Relaxed structures: Fm-3m Ir(110) on Pmmm KAuO2(001)

4 cells of Ir(110) on 4 of KAuO2(001), with [1-1-2] along [110]; the film is strained by +3.8% and −1.3% in the plane and −0.4% along its normal. The learned potential PET-MAD placed the film on the substrate, for up to three pairs of terminations. DFT then relaxed up to 6 Å on each side of the interface, with the rest of the substrate held and the rest of the film rigid, and the same atoms of each slab alone.

The interface (16 Au, 36 Ir, 16 K and 32 O atoms), relaxed in r2SCAN+rVV10:
100
Lattice="3.025 3.5194 0 -6.0499 7.0389 0 0 0 50.4" pbc="T T F"
K 3.018 3.523 7.165
K -0.008 7.042 7.165
O -1.517 1.766 8.388
O 1.508 1.762 8.389
O -4.542 5.285 8.388
O -1.517 5.282 8.389
Au -0.004 1.819 9.716
Au -0.004 5.229 9.716
Au -3.029 5.338 9.716
Au -3.029 8.748 9.716
O 1.508 1.761 11.049
O -1.517 5.28 11.049
O 1.508 5.28 11.049
O -1.517 8.799 11.049
K 0 0 12.619
K -3.025 3.519 12.619
K 0 3.519 12.619
K -3.025 7.039 12.619
O -1.512 1.76 14.187
O 1.513 1.76 14.187
O -4.537 5.279 14.187
O -1.513 5.279 14.187
Au 0 1.76 15.522
Au -3.025 5.279 15.522
Au 0 5.279 15.522
Au -3.025 8.799 15.522
O -1.512 1.76 16.858
O 1.513 1.76 16.858
O -4.537 5.279 16.858
O -1.513 5.279 16.858
K 0 0 18.425
K -3.025 3.519 18.425
K 0 3.519 18.425
K -3.025 7.039 18.425
O -1.512 1.76 19.993
O 1.513 1.76 19.993
O -4.537 5.279 19.993
O -1.513 5.279 19.993
Au 0 1.76 21.328
Au -3.025 5.279 21.328
Au 0 5.279 21.328
Au -3.025 8.799 21.328
O -1.512 1.76 22.663
O 1.513 1.76 22.663
O -4.537 5.279 22.663
O -1.513 5.279 22.663
K 0 0 24.231
K -3.025 3.519 24.231
K 0 3.519 24.231
K -3.025 7.039 24.231
O -1.513 1.771 25.779
O -1.519 5.295 25.793
O -4.528 8.781 25.784
O -1.509 8.789 25.798
Au 0.003 1.727 27.102
Au -3.024 5.257 27.127
Au 0.001 5.34 27.109
Au -3.022 8.812 27.119
O -1.505 1.794 28.405
O -1.506 5.315 28.421
O -4.541 8.778 28.414
O -1.516 8.787 28.43
K 0.063 3.543 29.715
K -3.08 7.031 29.844
Ir 0.391 1.1 32.755
Ir -0.38 3.756 32.795
Ir -1.11 6.37 32.762
Ir -1.887 9.031 32.762
Ir 1.899 2.865 33.908
Ir -2.649 4.629 33.908
Ir 1.151 5.502 33.921
Ir -3.388 7.263 33.902
Ir 0.386 1.106 35.342
Ir -1.125 6.385 35.346
Ir -1.88 9.024 35.348
Ir -0.366 3.744 35.365
Ir 1.902 2.863 36.672
Ir -2.639 4.626 36.672
Ir 1.145 5.505 36.677
Ir -3.393 7.265 36.672
Ir 0.388 1.105 38.011
Ir -0.369 3.745 38.011
Ir -1.125 6.385 38.011
Ir -1.881 9.024 38.011
Ir 1.9 2.866 39.326
Ir -2.638 4.626 39.326
Ir 1.143 5.506 39.326
Ir -3.394 7.266 39.326
Ir 0.39 1.104 40.697
Ir -0.367 3.743 40.697
Ir -1.123 6.383 40.697
Ir -1.879 9.022 40.697
Ir 1.901 2.866 42.096
Ir -2.636 4.625 42.096
Ir 1.145 5.505 42.096
Ir -3.393 7.265 42.096
Ir 0.388 1.106 43.271
Ir -0.368 3.746 43.271
Ir -1.124 6.386 43.271
Ir -1.88 9.025 43.271

The slab of Pmmm KAuO2(001) alone (16 Au, 16 K and 32 O atoms), relaxed in r2SCAN+rVV10:
64
Lattice="3.025 3.5194 0 -6.0499 7.0389 0 0 0 35.84" pbc="T T F"
K 3.018 3.523 6.66
K -0.008 7.042 6.66
O -1.517 1.766 7.884
O 1.508 1.762 7.885
O -4.542 5.285 7.884
O -1.517 5.282 7.885
Au -0.004 1.819 9.212
Au -0.004 5.229 9.212
Au -3.029 5.338 9.212
Au -3.029 8.748 9.212
O 1.508 1.761 10.544
O -1.517 5.28 10.544
O 1.508 5.28 10.544
O -1.517 8.799 10.544
K 0 0 12.115
K -3.025 3.519 12.115
K 0 3.519 12.115
K -3.025 7.039 12.115
O -1.512 1.76 13.682
O 1.513 1.76 13.682
O -4.537 5.279 13.682
O -1.513 5.279 13.682
Au 0 1.76 15.018
Au -3.025 5.279 15.018
Au 0 5.279 15.018
Au -3.025 8.799 15.018
O -1.512 1.76 16.353
O 1.513 1.76 16.353
O -4.537 5.279 16.353
O -1.513 5.279 16.353
K 0 0 17.921
K -3.025 3.519 17.921
K 0 3.519 17.921
K -3.025 7.039 17.921
O -1.512 1.76 19.488
O 1.513 1.76 19.488
O -4.537 5.279 19.488
O -1.513 5.279 19.488
Au 0 1.76 20.823
Au -3.025 5.279 20.823
Au 0 5.279 20.823
Au -3.025 8.799 20.823
O -1.512 1.76 22.159
O 1.513 1.76 22.159
O -4.537 5.279 22.159
O -1.513 5.279 22.159
K 0 0 23.726
K -3.025 3.519 23.726
K 0 3.519 23.726
K -3.025 7.039 23.726
O 1.51 1.76 25.297
O -1.515 5.279 25.297
O 1.51 5.28 25.297
O -1.515 8.799 25.297
Au -0.003 1.72 26.626
Au -3.028 5.24 26.626
Au -0.002 5.328 26.626
Au -3.027 8.848 26.626
O -1.515 1.769 27.955
O 1.51 1.768 27.955
O -4.54 5.288 27.955
O -1.515 5.288 27.955
K -0.002 3.527 29.147
K -3.027 7.047 29.147

The strained slab of Fm-3m Ir(110) alone (36 Ir atoms), relaxed in r2SCAN+rVV10:
36
Lattice="3.025 3.5194 0 -6.0499 7.0389 0 0 0 24" pbc="T T F"
Ir 0.39 1.108 6.763
Ir -0.366 3.748 6.763
Ir -1.123 6.388 6.763
Ir -1.879 9.027 6.763
Ir 1.902 2.868 7.914
Ir -2.635 4.628 7.914
Ir 1.146 5.508 7.914
Ir -3.392 7.268 7.914
Ir 0.39 1.108 9.335
Ir -0.366 3.748 9.335
Ir -1.122 6.388 9.335
Ir -1.879 9.027 9.335
Ir 1.903 2.868 10.674
Ir -2.635 4.628 10.674
Ir 1.147 5.508 10.674
Ir -3.391 7.267 10.674
Ir 0.39 1.108 12.006
Ir -0.366 3.748 12.006
Ir -1.123 6.388 12.006
Ir -1.879 9.027 12.006
Ir 1.902 2.869 13.321
Ir -2.636 4.629 13.321
Ir 1.146 5.509 13.321
Ir -3.392 7.268 13.321
Ir 0.392 1.107 14.692
Ir -0.364 3.746 14.692
Ir -1.121 6.386 14.692
Ir -1.877 9.025 14.692
Ir 1.903 2.869 16.091
Ir -2.634 4.628 16.091
Ir 1.147 5.508 16.091
Ir -3.39 7.268 16.091
Ir 0.391 1.109 17.265
Ir -0.366 3.749 17.265
Ir -1.122 6.388 17.265
Ir -1.878 9.028 17.265
